Relaxed structures: Pnma Ca2GeO4(100) on Pnma Ca2SiO4(100)

1 cell of Ca2GeO4(100) on 1 of Ca2SiO4(100), with [001] along [001]; the film is strained by −0.4% and −3.1% in the plane and +1.9% along its normal. The learned potential PET-MAD placed the film on the substrate, for up to three pairs of terminations. DFT then relaxed up to 6 Å on each side of the interface, with the rest of the substrate held and the rest of the film rigid, and the same atoms of each slab alone.

The interface (32 Ca, 8 Ge, 64 O and 8 Si atoms), relaxed in r2SCAN+rVV10:
112
Lattice="5.0723 0 0 0 6.7451 0 0 0 57.6" pbc="T T F"
Ca 2.29 5.062 6.767
O 1.528 0.314 7.125
O 1.532 3.062 7.127
Si 2.108 1.687 7.824
O 3.705 1.685 8.025
O 3.593 5.06 8.46
Ca 5.015 0.055 8.896
Ca 5.016 3.319 8.893
O 1.408 1.686 9.339
O 1.275 5.059 9.854
Si 2.891 5.059 9.982
O 3.541 3.753 10.715
O 3.541 6.364 10.717
Ca 2.571 1.687 11.286
Ca 0.053 5.059 11.984
O 1.028 0.372 12.614
O 1.028 3 12.614
Si 0.366 1.686 13.353
O 3.812 1.686 13.395
O 4.046 5.059 13.997
Ca 2.536 0 14.434
Ca 2.536 3.373 14.434
O 1.026 1.686 14.872
O 1.26 5.059 15.473
Si 4.707 5.059 15.516
O 4.044 3.745 16.255
O 4.044 6.373 16.255
Ca 5.019 1.686 16.885
Ca 2.483 5.059 17.571
O 1.508 0.372 18.201
O 1.508 3 18.201
Si 2.17 1.686 18.94
O 3.796 1.686 18.982
O 3.563 5.059 19.584
Ca 0 0 20.021
Ca 0 3.373 20.021
O 1.51 1.686 20.459
O 1.276 5.059 21.06
Si 2.902 5.059 21.102
O 3.564 3.745 21.841
O 3.564 6.373 21.841
Ca 2.59 1.686 22.471
Ca 0.052 5.059 23.15
O 1.027 0.374 23.778
O 1.027 2.999 23.778
Si 0.367 1.686 24.518
O 3.814 1.686 24.565
O 4.037 5.059 25.15
Ca 2.533 3.376 25.587
Ca 2.533 6.742 25.586
O 1.034 1.686 26.033
O 1.251 5.059 26.621
Si 4.698 5.059 26.668
O 4.033 3.743 27.401
O 4.032 6.375 27.401
Ca 5.02 1.686 28.034
Ca 2.489 5.059 28.719
O 1.437 0.292 29.363
O 1.438 3.081 29.362
Ge 2.187 1.686 30.14
O 3.92 1.687 30.16
O 3.582 5.06 30.737
Ca 5.071 3.375 31.249
Ca 5.071 6.744 31.25
O 1.483 1.687 31.776
O 1.151 5.059 32.351
Ge 2.884 5.059 32.374
O 3.64 3.66 33.142
O 3.639 6.458 33.143
Ca 2.572 1.687 33.796
Ca 0.039 5.059 34.474
O 1.101 0.298 35.129
O 1.104 3.075 35.13
Ge 0.343 1.687 35.91
O 3.681 1.688 35.929
O 4.023 5.059 36.5
Ca 2.534 0.001 37.025
Ca 2.532 3.373 37.027
O 1.043 1.686 37.552
O 1.385 5.06 38.123
Ge 4.723 5.059 38.142
O 3.964 3.67 38.921
O 3.964 6.448 38.924
Ca 5.027 1.686 39.578
Ca 2.491 5.059 40.259
O 1.429 0.297 40.917
O 1.427 3.075 40.913
Ge 2.187 1.687 41.695
O 3.921 1.688 41.714
O 3.579 5.059 42.285
Ca 5.069 0.001 42.812
Ca 5.07 3.374 42.81
O 1.486 1.688 43.337
O 1.145 5.06 43.908
Ge 2.879 5.06 43.927
O 3.638 3.671 44.708
O 3.639 6.447 44.708
Ca 2.575 1.687 45.363
Ca 0.013 5.058 46.06
O 1.093 0.29 46.663
O 1.095 3.081 46.665
Ge 0.339 1.685 47.415
O 3.686 1.686 47.501
O 3.973 5.056 48.08
Ca 2.505 3.415 48.573
Ca 2.505 6.699 48.567
O 1.082 1.685 49.056
O 1.31 5.06 49.586
Ge 4.667 5.059 49.743
O 4.008 3.569 50.433
O 4.007 6.548 50.43
Ca 4.974 1.686 50.833

The strained slab of Pnma Ca2GeO4(100) alone (16 Ca, 8 Ge and 32 O atoms), relaxed in r2SCAN+rVV10:
56
Lattice="5.0723 0 0 0 6.7451 0 0 0 35.84" pbc="T T F"
Ca 2.424 5.06 7.014
O 1.472 0.202 7.407
O 1.473 3.173 7.407
Ge 2.132 1.687 8.103
O 3.848 1.687 8.256
O 3.616 5.06 8.776
Ca 5.04 0.044 9.268
Ca 5.04 3.33 9.267
O 1.433 1.687 9.762
O 1.148 5.059 10.329
Ge 2.874 5.059 10.417
O 3.628 3.663 11.171
O 3.627 6.456 11.171
Ca 2.549 1.687 11.781
Ca 0.036 5.059 12.474
O 1.098 0.299 13.129
O 1.101 3.076 13.13
Ge 0.34 1.687 13.91
O 3.678 1.688 13.929
O 4.02 5.059 14.5
Ca 2.531 0.001 15.025
Ca 2.529 3.373 15.028
O 1.041 1.686 15.552
O 1.382 5.06 16.123
Ge 4.72 5.059 16.142
O 3.961 3.67 16.921
O 3.961 6.448 16.924
Ca 5.024 1.686 17.578
Ca 2.488 5.06 18.259
O 1.426 0.297 18.917
O 1.424 3.075 18.913
Ge 2.184 1.687 19.695
O 3.918 1.688 19.715
O 3.577 5.06 20.285
Ca 5.066 0.001 20.812
Ca 5.067 3.374 20.811
O 1.484 1.688 21.337
O 1.142 5.06 21.908
Ge 2.876 5.06 21.927
O 3.635 3.671 22.708
O 3.636 6.447 22.708
Ca 2.572 1.687 23.363
Ca 0.01 5.058 24.06
O 1.09 0.29 24.663
O 1.092 3.081 24.665
Ge 0.337 1.686 25.416
O 3.683 1.686 25.502
O 3.97 5.056 26.081
Ca 2.502 3.415 26.573
Ca 2.502 6.699 26.567
O 1.079 1.685 27.056
O 1.308 5.06 27.587
Ge 4.664 5.059 27.743
O 4.005 3.57 28.433
O 4.004 6.549 28.43
Ca 4.971 1.686 28.833
